Relaxed surfaces of ZnAlSAs (Pmn21)

Miller indices refer to the conventional cell with roughly a = 3.9 Å, b = 7.8 Å, c = 5.5 Å. A slab's termination, or an adsorbate's site, needn't be the most stable one. Unless it was free, the lattice is the bulk crystal's, which may come from another functional.

A (010) slab (4 Al, 4 As, 4 S and 4 Zn atoms), relaxed in r2SCAN+rVV10:
16
Lattice="3.922 0 0 0 5.5073 0 0 0 27.624" pbc="T T F"
S 0 1.304 6.9
Zn 1.961 2.409 7.429
Al 0 0.128 8.854
As 1.961 4.24 8.93
As 0 1.461 10.912
Al 1.961 2.877 10.955
Zn 0 5.489 12.809
S 1.961 4.124 12.893
S 0 1.37 14.731
Zn 1.961 2.736 14.815
Al 0 0.123 16.669
As 1.961 4.215 16.712
As 0 1.486 18.694
Al 1.961 2.882 18.77
Zn 0 5.162 20.195
S 1.961 4.057 20.724
